Relaxed structures: amorphous SiO2/HfO2 with an oxide layer of 75% Sc and 25% Na

Each slab has the added oxide between SiO2 below and HfO2 above. Learned potentials melted, quenched and relaxed it. DFT then relaxed only its middle, for up to 12 steps.

A slab (Hf24Na2O106Sc6Si24), relaxed in r2SCAN:
162
Lattice="10.5 0 0 0 10.5 0 0 0 29" pbc="T T F"
O 2.17 0.05 5.493
O 4.675 0.869 5.518
O 9.89 1.242 5.452
O 7.197 1.579 5.695
O 4.207 8.718 5.855
O 5.341 3.475 5.973
Si 0.76 0.581 6.146
Si 3.661 10.243 6.123
Si 5.706 1.906 6.238
O 4.379 6.017 6.232
O 2.787 3.875 6.335
Si 8.631 1.666 6.446
Si 4.265 4.461 6.687
Si 4.683 7.5 6.845
O 0.191 9.733 6.852
O 8.65 3.185 7.035
O 0.354 4.46 7.003
O 1.183 1.843 7.071
O 6.298 7.531 7.107
Si 1.56 3.396 7.282
O 8.454 5.859 7.41
Si 9.352 4.511 7.638
O 8.646 0.603 7.688
O 3.704 10.429 7.748
O 5.608 1.663 7.855
Si 7.62 7.162 7.994
O 8.622 8.437 7.991
Si 9.533 9.768 7.995
O 3.813 7.754 8.201
O 4.452 4.374 8.312
Si 4.726 0.668 8.778
O 2.054 3.38 8.828
O 9.582 4.357 9.235
Si 3.237 4.333 9.421
O 10.329 9.62 9.392
O 2.596 5.816 9.49
O 6.992 6.779 9.451
Si 3.236 7.284 9.603
O 5.832 10.272 9.597
O 10.322 6.931 9.911
O 3.762 1.241 9.957
O 2.081 8.311 10.029
Si 0.475 8.398 10.248
Si 9.962 5.409 10.421
O 4.502 7.255 10.598
Si 6.101 7.095 10.774
O 3.838 3.969 10.873
O 0.682 4.749 11.236
Si 6.123 10.004 11.191
O 6.648 8.492 11.375
Si 3.463 0.729 11.474
O 8.773 5.62 11.487
O 1.968 0.236 11.744
O 0.215 8.823 11.772
O 7.252 0.454 11.852
O 6.225 5.92 11.879
O 4.621 10.128 11.88
Si 3.731 3.522 12.428
O 9.911 0.716 12.5
O 3.776 1.914 12.52
Si 7.611 5.329 12.58
Si 0.685 10.164 12.652
Si 0.893 4.71 12.842
Si 8.399 0.41 13.049
O 7.398 3.837 13.043
O 2.309 3.949 13.067
Na 9.615 7.59 13.162
O 4.778 4.04 13.517
O 0.935 6.183 13.479
O 10.303 3.756 13.551
O 7.84 6.381 13.796
O 8.496 9.453 13.755
Na 3.397 9.553 14.069
O 1.146 9.702 14.083
O 7.86 1.288 14.347
Sc 4.894 5.91 14.342
O 3.653 7.375 14.308
Sc 6.944 3.159 14.833
Sc 2.1 6.497 15.112
Si 10.103 3.651 15.165
O 8.641 4.268 15.537
O 3.428 5.104 15.493
Sc 8.105 10.022 15.614
O 5.314 2.063 15.654
O 10.361 2.137 15.683
Sc 3.607 3.185 15.68
O 6.181 5.151 15.716
O 0.667 4.76 15.798
Sc 7.87 6.323 15.756
O 6.951 8.382 15.852
O 2.177 2.688 17.043
O 1.658 7.028 17.156
O 9.561 10.113 17.202
O 7.006 0.061 17.272
O 9.56 6.882 17.289
O 7.006 3.262 17.427
O 4.531 6.921 17.439
O 1.639 10.271 17.424
Hf 0.524 1.548 17.513
O 4.491 10.26 17.466
O 4.462 3.453 17.565
O 6.984 6.682 17.597
Hf 5.823 8.586 17.582
Hf 5.697 1.598 17.672
Hf 0.403 5.264 17.733
Hf 0.512 8.636 17.808
O 10.043 3.422 17.896
Hf 5.802 5.037 17.851
O 2.032 5.043 18.861
Hf 3.206 6.874 18.929
Hf 3.014 3.206 18.972
Hf 8.346 3.25 18.996
Hf 3.09 10.313 18.961
Hf 8.321 10.392 18.953
Hf 8.345 6.846 19.055
O 7.2 8.659 19.081
O 1.886 1.559 19.248
O 1.944 8.537 19.228
O 9.726 1.409 19.293
O 7.166 1.563 19.264
O 7.267 4.987 19.3
O 4.442 1.588 19.366
O 4.472 8.576 19.432
O 9.742 8.588 19.407
O 4.499 5.193 19.46
O 9.784 5.347 19.459
O 3.34 3.344 21.096
O 8.591 3.337 21.092
O 8.585 6.848 21.093
O 3.333 6.853 21.1
O 8.581 10.348 21.09
O 3.331 10.351 21.097
O 0.618 3.345 21.284
O 5.868 3.346 21.284
O 0.611 6.847 21.291
O 5.86 6.848 21.294
O 0.609 10.348 21.291
O 5.859 10.347 21.292
Hf 4.747 1.598 21.579
Hf 9.997 1.597 21.576
Hf 4.751 5.095 21.58
Hf 10.002 5.093 21.575
Hf 4.744 8.599 21.585
Hf 9.996 8.598 21.577
Hf 2.084 3.345 22.678
Hf 7.335 3.342 22.675
Hf 2.082 6.848 22.682
Hf 7.335 6.845 22.677
Hf 2.08 10.349 22.681
Hf 7.332 10.346 22.677
O 8.625 1.592 23.05
O 3.378 5.096 23.049
O 8.629 5.092 23.043
O 8.625 8.597 23.047
O 0.932 1.601 23.106
O 3.375 1.598 23.053
O 6.185 1.599 23.105
O 0.938 5.095 23.104
O 6.19 5.094 23.105
O 0.933 8.598 23.104
O 3.373 8.603 23.057
O 6.185 8.597 23.107

A slab (Hf24Na2O106Sc6Si24), relaxed in r2SCAN:
162
Lattice="10.5 0 0 0 10.5 0 0 0 28" pbc="T T F"
O 2.688 8.373 5.04
O 8.114 7.74 5.137
O 5.634 8.903 5.08
O 8.917 5.226 5.372
O 0.233 7.231 5.361
O 9.83 2.774 5.584
O 2.514 5.866 5.71
Si 4.132 8.754 5.742
O 7.098 3.295 5.788
Si 9.237 6.753 5.8
O 1.936 1.716 5.86
Si 1.753 7.309 5.887
Si 7.04 8.724 5.884
O 4.581 2.198 6.05
O 4.945 4.82 6.03
Si 8.638 3.799 6.085
O 7.721 10.191 6.103
O 3.812 10.216 6.35
Si 0.407 1.832 6.412
O 10.269 0.332 6.456
Si 5.612 3.394 6.454
Si 3.354 1.25 6.561
Si 3.883 5.871 6.605
O 4.424 7.41 6.63
Si 8.854 0.055 7.215
O 9.16 6.843 7.423
O 6.888 8.104 7.405
O 1.863 7.658 7.507
O 8.757 3.938 7.712
O 0.353 2.418 7.95
O 3.043 1.366 8.13
O 8.46 1.379 8.066
O 5.71 3.415 8.058
O 3.432 5.638 8.16
Si 8.254 7.881 8.277
O 9.001 9.326 8.26
Si 9.342 2.672 8.543
Si 2.546 6.866 8.785
Si 5.644 3.08 9.618
Si 3.014 1.635 9.697
O 1.408 6.207 9.724
O 7.885 7.226 9.688
O 3.239 8.018 9.717
O 4.179 2.67 10.085
O 9.557 2.824 10.137
O 6.608 1.9 10.204
O 1.729 2.432 10.233
O 3.208 0.189 10.375
O 6.115 4.401 10.403
O 5.337 9.064 10.82
Si 3.746 9.183 10.762
Si 0.332 2.251 11.01
O 9.725 5.991 11.084
Si 0.734 6.563 11.155
Si 8.332 6.778 11.184
O 0.258 0.7 11.341
O 0.643 8.158 11.525
O 8.007 0.372 11.805
Si 6.906 1.547 11.764
Sc 9.764 9.636 11.931
Si 6.428 4.52 11.975
O 8.288 8.156 12.022
O 7.419 5.782 12.066
O 3.135 9.118 12.289
Sc 6.576 9.334 12.278
O 0.467 3.075 12.401
O 1.542 5.989 12.427
O 7.207 3.06 12.511
O 5.701 0.869 12.622
Na 2.138 0.651 12.716
O 5.19 4.756 12.901
Hf 2.205 7.662 13.324
O 10.063 9.733 13.832
Si 0.431 3.097 14.013
O 3.873 7.023 13.992
O 5.964 9.136 14.089
O 3.4 1.58 14.439
O 9.595 3.859 14.474
Hf 5.05 0.296 14.609
O 0.611 1.546 14.568
O 1.773 3.794 14.653
Hf 5.045 5.688 14.709
O 8.566 1.211 14.754
Hf 7.75 3.048 14.766
Si 9.937 0.398 14.908
O 6.979 4.881 15.043
Na 9.184 6.227 14.961
O 1.411 8.131 15.01
Si 3.104 2.973 15.19
O 6.12 1.821 15.286
O 4.251 4.051 15.375
O 5.204 10.176 16.525
O 10.268 10.483 16.454
O 5.445 6.534 16.552
O 2.747 2.706 16.789
O 0.135 6.325 16.812
O 7.794 3.012 16.868
O 2.663 6.322 16.941
O 7.979 6.648 16.949
O 0.212 2.993 17.023
Hf 1.524 8.029 17.003
O 7.742 9.944 17.007
O 2.371 9.976 16.984
Hf 6.663 1.119 17.184
Sc 6.787 4.999 17.195
Sc 6.571 8.234 17.181
Hf 1.283 4.755 17.333
Hf 1.301 1.179 17.358
O 5.147 4.56 18.286
O 10.423 8.378 18.275
O 5.166 1.435 18.405
Sc 4.076 6.552 18.404
Hf 9.287 6.581 18.444
Sc 3.899 9.892 18.413
Hf 9.175 9.964 18.438
Hf 9.247 3.022 18.482
O 5.168 8.29 18.508
Hf 3.963 3.015 18.558
O 10.386 1.153 18.76
O 10.403 4.779 18.778
O 2.644 8.167 18.834
O 2.592 1.296 18.928
O 7.888 1.291 18.865
O 2.558 4.568 18.894
O 7.931 4.751 18.875
O 7.945 8.251 18.945
O 3.789 2.99 20.562
O 9.04 2.982 20.565
O 3.795 6.482 20.562
O 9.044 6.485 20.562
O 3.794 9.98 20.565
O 9.043 9.982 20.564
O 1.264 2.983 20.76
O 6.514 2.983 20.759
O 1.27 6.485 20.754
O 6.519 6.485 20.762
O 1.268 9.984 20.76
O 6.518 9.982 20.756
Hf 2.38 1.234 21.049
Hf 7.632 1.234 21.048
Hf 2.383 4.734 21.046
Hf 7.631 4.734 21.048
Hf 2.387 8.235 21.048
Hf 7.636 8.234 21.049
Hf 5.044 2.984 22.146
Hf 10.294 2.982 22.148
Hf 5.048 6.483 22.148
Hf 10.301 6.483 22.144
Hf 5.051 9.982 22.146
Hf 10.298 9.981 22.148
O 3.754 1.239 22.517
O 9.003 1.234 22.521
O 3.751 4.737 22.523
O 9.004 4.736 22.519
O 3.76 8.233 22.522
O 9.01 8.235 22.522
O 0.944 1.232 22.575
O 6.194 1.232 22.571
O 0.945 4.734 22.57
O 6.193 4.732 22.573
O 0.951 8.232 22.571
O 6.2 8.235 22.574

A slab (Hf24Na2O106Sc6Si24), relaxed in r2SCAN:
162
Lattice="10.5 0 0 0 10.5 0 0 0 29" pbc="T T F"
O 8.064 9.692 5.423
O 6.904 7.275 5.664
O 8.141 2.042 5.864
O 1.685 6.778 5.934
O 9.667 7.594 5.939
O 1.143 9.414 5.928
O 4.306 6.373 6.061
Si 8.178 8.204 6.128
O 1.596 1.596 6.242
O 2.412 4.269 6.302
Si 8.206 0.493 6.418
Si 0.683 7.931 6.462
O 10.346 3.455 6.617
Si 2.838 5.842 6.588
Si 5.647 7.048 6.717
Si 0.858 0.258 6.81
O 9.749 0.4 6.932
Si 1.409 3.101 6.875
Si 8.802 3.103 6.941
O 8.108 4.556 7.116
O 5.395 8.51 7.446
O 6.993 0.261 7.513
O 7.948 8.412 7.749
O 6.148 6.028 7.865
O 0.767 7.976 8.092
O 2.857 6.079 8.182
Si 6.639 9.309 8.181
O 8.52 2.298 8.338
O 1.36 10.481 8.333
Si 7.375 5.182 8.433
O 1.627 2.932 8.462
Si 0.899 9.18 9.183
O 8.564 5.917 9.307
O 6.852 3.969 9.367
Si 7.765 2.683 9.739
Si 3.302 6.293 9.703
O 6.188 9.325 9.725
O 9.88 9.542 9.739
O 4.174 7.628 9.838
Si 1.859 2.392 9.992
O 6.824 1.438 10.084
O 3.325 1.724 10.267
O 3.964 4.937 10.377
O 6.622 6.945 10.445
O 1.756 9.189 10.543
O 0.828 1.259 10.614
Si 5.514 8.091 10.616
Si 8.137 6.536 10.746
O 2.037 6.253 10.771
O 1.682 3.628 11.033
O 8.648 2.926 11.111
Si 9.26 9.288 11.198
O 9.095 7.706 11.334
Si 2.666 4.846 11.409
Si 6.696 0.639 11.471
O 7.891 10.015 11.548
Si 1.302 10.468 11.482
O 5.135 0.289 11.603
Si 3.838 1.242 11.761
O 8.093 5.497 11.947
O 5.304 8.315 12.165
O 10.432 9.881 12.309
O 2.584 0.305 12.376
O 7.102 1.584 12.734
O 4.154 2.434 12.738
Si 8.38 2.603 12.712
O 3.006 4.921 12.966
O 5.671 5.431 13.138
Si 7.286 5.351 13.334
O 9.653 1.954 13.466
O 7.821 3.821 13.683
Si 4.248 5.363 13.97
Sc 4.678 8.502 13.982
O 7.709 6.385 14.473
O 3.728 6.827 14.459
O 7.803 9.82 14.515
O 4.511 10.38 14.527
Hf 9.632 10.366 14.525
Sc 3.928 2.27 14.683
O 2.03 2.214 14.926
O 4.441 4.284 15.143
Sc 0.313 2.925 15.179
Na 1.542 6.511 15.345
O 9.984 8.692 15.574
Sc 6.163 10.471 15.602
O 0.003 4.824 15.688
Sc 7.939 7.885 15.711
Na 7.074 3.523 15.795
O 5.818 8.411 15.76
O 9.828 1.205 15.903
O 5.507 1.798 15.988
O 8.096 9.49 17.272
O 8.797 6.778 17.36
O 0.878 3.169 17.533
O 8.844 3.319 17.501
O 3.643 6.636 17.526
Hf 10.111 4.977 17.637
O 6.199 6.564 17.626
O 0.852 6.843 17.575
O 3.648 3.339 17.66
Hf 4.987 8.215 17.704
O 5.601 10.268 17.684
O 6.184 3.439 17.805
Hf 10.02 8.467 17.844
O 0.587 10.213 17.756
Sc 10.088 1.586 17.892
Hf 4.952 1.762 17.94
Hf 4.785 5 18.071
O 3.273 8.737 18.756
O 3.248 1.258 18.913
O 8.51 1.302 19.097
Hf 2.16 3.241 19.082
Hf 2.201 6.767 19.069
Hf 7.349 10.119 19.062
Hf 7.619 3.252 19.165
Hf 7.556 6.69 19.163
Hf 1.977 10.235 19.193
O 8.672 5.031 19.318
O 0.865 4.986 19.434
O 8.667 8.468 19.442
O 3.351 5.033 19.477
O 6.043 8.396 19.498
O 6.084 1.52 19.605
O 0.829 1.561 19.636
O 0.847 8.416 19.614
O 6.102 5.054 19.675
O 1.988 3.236 21.254
O 7.244 3.232 21.262
O 1.992 6.731 21.254
O 7.243 6.726 21.259
O 1.988 10.229 21.253
O 7.237 10.235 21.261
O 4.713 3.232 21.447
O 9.958 10.232 21.445
O 9.964 3.236 21.458
O 4.716 6.732 21.455
O 9.965 6.735 21.451
O 4.712 10.234 21.456
Hf 0.574 1.482 21.734
Hf 5.828 1.484 21.745
Hf 0.579 4.986 21.739
Hf 5.83 4.981 21.742
Hf 0.578 8.485 21.735
Hf 5.826 8.483 21.742
Hf 3.24 3.231 22.838
Hf 8.492 3.233 22.849
Hf 3.24 6.731 22.841
Hf 8.493 6.732 22.843
Hf 3.237 10.232 22.84
Hf 8.492 10.231 22.842
O 1.941 1.482 23.206
O 7.194 1.486 23.221
O 1.942 4.987 23.216
O 7.195 4.982 23.22
O 1.945 8.484 23.211
O 7.197 8.481 23.212
O 4.383 1.486 23.266
O 9.636 1.478 23.262
O 4.385 4.978 23.261
O 9.638 4.987 23.267
O 4.386 8.481 23.266
O 9.639 8.484 23.264

A slab (Hf24Na2O106Sc6Si24), relaxed in r2SCAN:
162
Lattice="10.5 0 0 0 10.5 0 0 0 29" pbc="T T F"
O 3.106 8.949 5.483
O 0.48 10.253 5.512
O 5.95 8.423 5.634
O 4.925 0.256 5.963
O 8.492 9.428 6.071
O 8.967 1.576 6.212
Si 4.584 9.181 6.161
Si 1.683 9.349 6.206
O 7.892 6.78 6.309
Si 9.61 0.079 6.39
Si 7.364 8.308 6.478
O 0.907 7.991 6.599
O 6.48 2.259 6.726
O 8.209 4.13 6.902
O 10.202 5.732 7.022
Si 8.014 2.541 7.134
Si 5.309 1.259 7.167
Si 8.597 5.654 7.253
O 3.987 2.076 7.536
O 2.145 10.183 7.518
Si 0.682 6.831 7.677
O 4.511 8.769 7.755
O 10.131 0.107 7.948
O 2.105 6.207 8.049
O 7.072 8.589 8.061
O 5.833 0.377 8.43
Si 1.116 0.447 8.511
O 1.533 2.036 8.496
O 8.243 2.182 8.706
Si 3.064 2.583 8.734
Si 5.747 9.278 8.7
O 3.358 4.165 8.802
O 8.265 6.064 8.803
O 0.012 7.313 9.082
Si 2.675 5.5 9.369
O 4.156 6.212 9.803
Si 9.191 6.825 9.891
O 1.042 10.478 10.063
Si 7.989 1.954 10.309
O 3.416 2.084 10.28
O 5.799 9.069 10.272
O 8.654 8.149 10.614
O 1.778 5.541 10.691
O 6.698 1.07 10.822
O 9.338 1.252 10.855
O 7.793 3.432 10.971
O 9.259 5.655 11.025
Si 4.973 5.593 11.061
O 4.901 3.992 11.169
O 6.561 5.866 11.268
Si 0.155 0.438 11.363
Si 6.207 10.121 11.471
Si 7.914 4.925 11.591
Si 3.826 2.865 11.669
Si 8.757 8.701 12.144
Si 2.357 5.382 12.234
O 10.144 9.595 12.236
O 2.607 3.779 12.347
O 3.909 6.128 12.286
O 7.505 9.687 12.324
O 4.955 9.887 12.443
O 0.969 1.207 12.485
O 4.5 2.024 12.838
O 8.097 4.766 13.187
O 8.707 7.547 13.225
O 1.392 6.042 13.282
Sc 3.957 7.994 13.544
O 2.56 9.384 13.577
Na 10.485 3.665 13.685
Sc 3.91 0.387 13.859
Na 6.587 2.963 14.003
Sc 0.854 10.476 14.161
O 5.854 7.134 14.358
Hf 8.13 6.239 14.621
O 9.815 0.976 14.916
O 2.401 1.386 14.865
O 3.276 6.811 15.002
O 4.766 9.397 15.058
Hf 1.186 6.997 15.21
O 9.934 6.007 15.256
Si 5.903 8.334 15.491
O 0.493 8.822 15.46
O 6.841 4.918 15.557
O 0.938 3.552 15.699
O 3.663 3.737 15.735
Sc 4.871 5.594 15.681
O 7.438 8.691 15.723
O 7.438 1.934 15.816
Si 2.335 2.747 15.754
Si 8.849 1.25 16.134
O 5.416 7.642 16.911
O 9.391 2.349 17.245
O 1.619 7.278 17.19
Sc 7.282 3.51 17.321
O 8.933 10.485 17.294
O 2.338 2.238 17.35
O 5.482 2.526 17.595
O 9.061 4.861 17.642
O 5.247 5.091 17.555
O 9.09 7.806 17.645
O 2.121 9.999 17.617
Hf 0.365 8.835 17.742
O 5.665 10.155 17.687
Hf 0.302 3.795 17.77
O 2.102 4.804 17.783
Hf 7.41 9.018 17.831
Sc 3.914 9.053 17.839
Hf 3.841 3.631 18.049
O 3.782 7.455 19.031
Hf 2.123 0.967 19.068
Hf 5.65 1.147 19.073
Hf 9.155 1.187 19.129
O 7.461 2.252 19.055
Hf 2.024 6.336 19.094
Hf 5.543 6.293 19.144
Hf 8.999 6.286 19.08
O 7.124 7.549 19.149
O 0.44 2.299 19.204
O 0.4 7.551 19.346
O 0.254 10.228 19.419
O 3.792 2.186 19.451
O 0.265 5.021 19.533
O 7.252 5.063 19.54
O 3.842 10.206 19.538
O 7.499 10.245 19.527
O 3.856 4.962 19.639
O 2.073 0.881 21.204
O 5.574 0.881 21.208
O 9.075 0.882 21.207
O 2.075 6.133 21.213
O 5.574 6.129 21.21
O 9.078 6.133 21.21
O 2.078 3.606 21.402
O 5.577 3.602 21.404
O 9.078 3.606 21.407
O 2.078 8.854 21.405
O 5.578 8.852 21.402
O 9.076 8.854 21.404
Hf 0.327 4.721 21.695
Hf 3.828 4.72 21.693
Hf 7.327 4.718 21.692
Hf 0.326 9.969 21.689
Hf 3.828 9.967 21.688
Hf 7.328 9.969 21.691
Hf 2.077 2.131 22.79
Hf 5.576 2.13 22.794
Hf 9.077 2.131 22.793
Hf 2.076 7.383 22.798
Hf 5.576 7.381 22.794
Hf 9.076 7.382 22.795
O 0.326 0.836 23.16
O 3.826 0.835 23.158
O 7.327 0.835 23.165
O 0.329 3.276 23.217
O 3.827 3.277 23.218
O 7.325 3.276 23.219
O 0.326 6.087 23.169
O 3.828 6.086 23.166
O 7.327 6.086 23.163
O 0.326 8.53 23.217
O 3.828 8.528 23.218
O 7.325 8.527 23.218

A slab (Hf24Na2O106Sc6Si24), relaxed in r2SCAN:
162
Lattice="10.5 0 0 0 10.5 0 0 0 28" pbc="T T F"
O 5.563 3.87 5.012
O 8.309 4.967 5.027
O 2.836 3.386 5.247
O 0.028 6.51 5.286
O 0.514 9.245 5.402
O 0.252 3.848 5.51
O 1.137 1.319 5.704
Si 7.028 4.199 5.714
Si 9.777 5.136 5.748
O 6.629 0.207 5.907
O 9.182 0.542 5.926
O 7.637 2.713 5.923
Si 4.324 3.213 5.888
O 4.456 1.588 6.017
Si 1.472 2.885 5.983
Si 0.607 7.782 6.116
O 4.326 9.26 6.066
Si 0.201 0.11 6.237
Si 7.81 1.194 6.422
O 2.194 7.564 6.434
Si 5.103 0.162 6.459
O 6.644 5.121 7.009
Si 3.623 8.075 7.005
O 4.559 6.758 7.218
O 4.365 4.037 7.311
O 9.522 5.233 7.335
O 10.154 7.907 7.439
O 1.792 2.909 7.574
Si 5.218 5.362 7.777
O 0.399 10.289 7.858
O 7.838 1.337 8.024
O 5.194 0.178 8.066
O 3.38 8.829 8.43
Si 10.381 8.952 8.671
Si 9.541 4.899 8.905
Si 1.56 3.232 9.146
O 8.502 3.68 9.141
Si 4.667 9.531 9.149
O 0.545 4.475 9.304
Si 7.884 2.191 9.376
O 5.368 5.601 9.351
O 1.195 8.861 9.585
O 5.51 8.25 9.69
O 9.251 8.588 9.805
O 0.843 1.937 9.875
O 2.903 3.494 9.985
O 9.05 6.046 9.955
O 6.475 2.393 10.118
O 8.839 1.374 10.369
Si 4.986 6.837 10.442
O 4.083 10.35 10.386
Sc 1.991 10.33 10.531
O 3.33 6.819 10.582
Na 7.187 5.113 10.811
Si 9.595 7.348 10.849
Si 10.246 1.61 11.085
O 0.635 6.903 11.152
O 0.314 0.185 11.603
Si 3.248 3.107 11.554
Si 2.149 7.251 11.598
O 5.765 6.489 11.739
O 2.888 1.548 11.79
Si 6.258 2.571 11.755
O 4.832 3.387 11.835
O 2.354 8.861 11.98
O 8.877 7.572 12.278
Sc 4.426 0.24 12.375
O 10.177 2.496 12.419
O 7.406 3.49 12.37
O 6.087 1.17 12.5
O 2.448 4.056 12.572
O 4.835 8.889 13.121
O 2.343 6.709 13.151
Sc 0.104 0.551 13.615
Na 5.887 5.316 13.59
Sc 8.985 3.684 13.7
O 8.789 0.177 13.85
O 8.351 5.529 13.815
Si 8.509 7.119 13.841
O 3.185 0.129 14.035
Hf 2.749 8.612 14.016
O 6.996 7.674 14.226
Hf 2.269 4.731 14.396
Si 5.795 8.713 14.413
O 0.935 9.36 14.43
O 0.343 4.269 14.75
O 9.527 7.63 14.996
O 6.258 10.078 15.108
O 8.108 2.659 15.243
O 3.065 3.05 15.232
O 3.993 5.651 15.156
O 0.537 1.69 15.266
O 4.559 8.174 15.417
Hf 7.878 0.621 15.456
Hf 2.528 1.138 15.59
O 2.185 7.451 15.772
Si 3.721 6.928 16.082
Hf 0.248 8.613 16.255
Hf 0.266 3.341 16.628
O 9.191 9.984 16.659
O 4.101 1.004 16.823
O 1.765 10.029 16.8
O 1.912 4.733 16.858
O 9.128 4.692 16.92
Sc 7.565 3.326 17.173
O 5.621 4.146 17.169
O 7.003 1.361 17.375
Sc 3.701 3.254 17.438
O 1.789 2.208 17.542
O 3.981 6.787 17.657
O 9.407 2.235 17.78
O 0.227 7.156 17.854
O 7.241 6.821 18.037
Hf 8.999 5.945 18.428
Hf 8.956 0.433 18.489
Hf 2.233 0.496 18.535
Hf 5.354 0.586 18.474
Hf 5.679 5.661 18.476
Hf 1.885 5.86 18.471
O 4.02 1.983 19.014
O 7.413 4.485 19.012
O 0.328 4.723 18.991
O 3.667 4.71 18.987
O 3.838 9.784 18.964
O 7.226 9.995 19.032
O 0.3 10.155 18.983
O 2.045 0.574 20.617
O 5.55 0.572 20.616
O 9.048 0.576 20.618
O 2.054 5.825 20.631
O 5.553 5.824 20.631
O 9.056 5.829 20.637
O 2.049 3.298 20.822
O 5.552 3.297 20.819
O 9.051 3.301 20.825
O 2.054 8.545 20.814
O 5.552 8.543 20.815
O 9.053 8.547 20.823
Hf 0.302 4.415 21.118
Hf 3.801 4.413 21.111
Hf 7.301 4.415 21.116
Hf 0.303 9.663 21.099
Hf 3.802 9.661 21.097
Hf 7.301 9.661 21.101
Hf 2.048 1.823 22.205
Hf 5.55 1.823 22.204
Hf 9.048 1.823 22.206
Hf 2.055 7.078 22.212
Hf 5.552 7.077 22.213
Hf 9.055 7.08 22.219
O 0.297 0.528 22.574
O 3.8 0.53 22.569
O 7.298 0.528 22.573
O 0.299 2.969 22.64
O 3.799 2.97 22.634
O 7.298 2.97 22.638
O 0.31 5.782 22.594
O 3.805 5.781 22.585
O 7.303 5.781 22.591
O 0.306 8.226 22.633
O 3.803 8.226 22.633
O 7.301 8.225 22.634

A slab (Hf24Na2O106Sc6Si24), relaxed in r2SCAN:
162
Lattice="10.5 0 0 0 10.5 0 0 0 29" pbc="T T F"
O 8.124 0.929 5.415
O 9.106 3.44 5.615
O 7.974 6.078 5.559
O 7.489 8.835 5.632
O 5.513 0.102 5.728
O 0.269 1.223 5.687
Si 9.298 1.867 6.053
Si 7.098 10.354 6.076
O 2.879 0.58 6.227
O 4.642 2.486 6.32
Si 8.251 4.642 6.337
Si 7.268 7.373 6.312
O 5.643 7.14 6.352
O 6.774 4.021 6.537
O 1.047 9.253 6.491
Si 1.318 0.357 6.607
Si 4.408 0.924 6.611
O 4.247 4.987 6.574
O 2.831 7.26 6.671
Si 5.257 3.793 7.006
Si 4.265 6.544 6.994
Si 1.547 7.996 7.398
O 7.22 0.104 7.688
O 9.171 1.807 7.673
O 9.016 5.047 7.726
O 0.276 7.023 7.68
O 8.074 7.434 7.746
O 1.049 0.831 8.144
O 4.71 0.629 8.201
Si 9.333 6.546 8.3
O 5.75 8.758 8.505
O 5.366 3.629 8.618
O 4.401 6.579 8.616
Si 6.03 10.327 8.742
Si 10.263 1.562 8.825
O 2.059 8.61 8.805
O 2.837 3.448 9.178
O 0.213 2.961 9.458
Si 5.019 7.782 9.552
Si 4.33 3.468 9.852
O 9.371 6.534 9.917
O 9.644 0.575 9.985
O 6.488 0.29 10.194
Si 1.584 3.274 10.229
Si 2.501 8.616 10.315
O 4.069 8.881 10.26
O 4.705 2.121 10.64
O 2.267 7.109 10.794
O 5.828 7.235 10.847
Na 7.039 4.981 10.858
O 1.308 4.648 10.986
O 4.436 4.653 10.986
O 1.808 9.83 11.057
Si 6.118 1.506 11.226
O 1.929 2.054 11.258
O 9.442 8.721 11.323
O 7.222 2.683 11.367
Si 9.462 10.337 11.439
Si 9.397 7.088 11.486
Si 1.644 6.006 11.776
Si 1.654 0.633 11.993
O 8.227 6.358 12.277
O 0.272 6.666 12.29
O 8.22 0.302 12.354
O 0.111 0.502 12.408
Si 5.489 7.537 12.464
O 5.671 0.888 12.65
Si 4.217 4.916 12.622
O 4.046 8.203 12.803
O 2.769 5.636 12.874
O 5.429 5.964 13.016
Sc 8.361 2.369 13.073
O 2.646 0.454 13.245
O 6.607 8.343 13.237
O 4.289 3.584 13.45
Sc 4.238 1.676 13.659
O 9.919 3.152 13.874
Sc 7.584 9.843 14.069
O 7.256 3.863 14.267
Sc 7.632 5.976 14.275
Hf 3.291 9.109 14.366
O 7.519 1.35 14.734
O 8.993 8.784 14.836
O 1.558 8.394 15.007
O 4.424 0.253 15.073
O 9.532 5.829 15.158
Si 7.253 2.783 15.508
Hf 10.215 3.926 15.659
O 6.79 6.862 15.714
Hf 10.357 7.665 15.743
O 4.041 8.097 15.829
O 1.547 3.064 15.935
O 5.772 2.649 16.234
O 8.524 3.1 16.437
Hf 4.963 0.648 16.945
O 0.983 6.373 17.001
Sc 5.679 7.662 17.022
Sc 2.429 7.994 17.235
O 6.308 9.708 17.157
O 0.298 8.872 17.4
O 3.362 10.013 17.611
Hf 2.03 3.203 17.814
O 0.094 3.95 17.837
O 3.694 4.458 17.878
O 6.712 5.009 17.867
O 3.916 1.988 18.145
Hf 5.517 3.463 18.231
O 3.975 7.201 18.244
O 6.372 1.475 18.518
O 6.652 7.851 18.905
O 1.528 1.683 18.968
O 9.193 7.021 18.991
Hf 0.08 5.519 19.051
Hf 6.813 10 19.154
Hf 10.463 8.631 19.298
Hf 3.041 0.456 19.375
Hf 3.37 5.794 19.419
Hf 7.339 6.041 19.404
O 1.465 7.085 19.395
Na 9.881 2.101 19.583
O 1.78 4.495 19.767
O 8.763 9.744 19.788
O 8.795 4.639 19.886
O 5.2 4.733 19.908
O 1.629 9.665 19.899
O 4.995 9.963 19.893
O 3.428 0.608 21.511
O 6.928 0.608 21.513
O 10.428 0.601 21.514
O 3.428 5.859 21.515
O 6.927 5.86 21.518
O 10.431 5.851 21.518
O 3.429 3.333 21.711
O 6.932 3.334 21.706
O 10.43 3.325 21.708
O 3.429 8.582 21.713
O 6.928 8.582 21.711
O 10.428 8.575 21.699
Hf 1.678 4.446 22
Hf 8.682 4.448 22
Hf 5.18 4.45 21.996
Hf 1.677 9.695 21.992
Hf 5.178 9.698 21.998
Hf 8.679 9.697 21.993
Hf 3.427 1.86 23.096
Hf 6.929 1.864 23.095
Hf 10.428 1.857 23.099
Hf 3.428 7.11 23.102
Hf 6.928 7.114 23.102
Hf 10.428 7.112 23.097
O 1.677 0.565 23.464
O 5.175 0.57 23.467
O 8.677 0.567 23.466
O 1.676 3.007 23.529
O 5.181 3.01 23.521
O 8.679 3.009 23.526
O 1.681 5.818 23.472
O 5.176 5.819 23.47
O 8.679 5.819 23.471
O 1.673 8.26 23.523
O 5.179 8.261 23.53
O 8.682 8.262 23.522
